Crystal record: TiFe6Ge4Si2 (P6/mmm)

TiFe6Ge4Si2 was derived from HfFe6Ge4Si2 (P6/mmm; itself a constructed crystal) by replacing Hf by Ti.

We optimised the atoms and lattice with plane-wave PBEsol in GPAW, keeping the symmetry. For comparison we relaxed it with the hybrid HSE06 (our DFT code) and the machine-learned potential PET-OMat-S.

Computing times, on virtual CPUs of a shared AMD EPYC server
Method | k-points | One run
PBEsol (GPAW) | 8×8×4 | 7.6 min on 8 CPUs
r2SCAN (GPAW) | 8×8×4 | 12 min on 8 CPUs
HSE06 (our DFT code) | 8×8×4 | not given
HSE12s (our DFT code) | 8×8×4 | not given
PET-OMat-S | n/a | under 1 s on 1 CPU
PBEsol+DMFT (w2dynamics) | 8×8×4 | not given
One run is the wall time to compute the 13-atom cell from scratch, at fixed geometry with those k-points, plus any analysis of its bands, orbitals and charges, which differs between methods. DMFT's k-points and times are for primitive cells, which can have fewer atoms, and one run covers its bands and all the iterations of its loop.

HSE06 tends to make a metal's bands too wide and its moments too large, so a GGA is often nearer to measurement. The density of states is a broadened average over interpolated bands, and can be 20% or more from the value at the Fermi level itself. Bulk TiFe6Ge4Si2 was computed with one antiparallel order, which can lower its symmetry. At its relaxed geometry under PBEsol, the parallel order ends within 15 meV per magnetic atom, so the true order is left open. A review of the runs doubts the volume per atom, density of states and formation energy from r2SCAN (GPAW), HSE06 (our DFT code) and HSE12s (our DFT code), as this method may have relaxed the cell to another structure than the given one.

Property | Method and value
Formation energy (eV/atom) | HSE06 gives −0.115, PET-OMat-S gives −0.313
Spin moment per atom (μB) | HSE06 gives 0.02
Volume per atom (Å³) | HSE06 gives 13.83, PET-OMat-S gives 12.84
Bulk modulus (GPa) | PET-OMat-S gives 145
Density of states within 0.4 eV of E_F (states/eV per atom) | HSE06 gives 0.28

LDA in the program VASP disagrees on the density of states within 0.4 eV of E_F, giving 1.33 states/eV per atom. r2SCAN in the program GPAW disagrees on the density of states within 0.4 eV of E_F, giving 0.54 states/eV per atom. r2SCAN-L in the program VASP has no result, as it failed a test of convergence. Dynamical mean-field theory (PBEsol+DMFT in w2dynamics; U = 6.6 eV and J = 0.82 eV on Fe d; U = 3.7 eV and J = 0.57 eV on Ti d) describes the paramagnet at 600 K. Such results depend on U and J. The paramagnet is a metal whose quasiparticles are damped, so its mass enhancement is rough. It has a mass enhancement of 2.2 and unscreened d moments of up to 0.9 μB.

At 0 K, PET-OMat-S finds no imaginary vibration in a supercell of 52 atoms.

The crystal is hexagonal (P6/mmm). Its primitive cell in extended XYZ format, in Å:
13
Lattice="4.894 0 0 -2.447 4.2383 0 0 0 7.8226" pbc="T T T"
Si 0 2.826 0
Si 2.447 1.413 0
Fe 2.447 0 1.894
Fe 2.447 0 5.929
Fe 1.224 2.119 1.894
Fe 1.224 2.119 5.929
Fe -1.223 2.119 1.894
Fe -1.223 2.119 5.929
Ge 0 2.826 3.911
Ge 2.447 1.413 3.911
Ge 0 0 2.621
Ge 0 0 5.201
Ti 0 0 0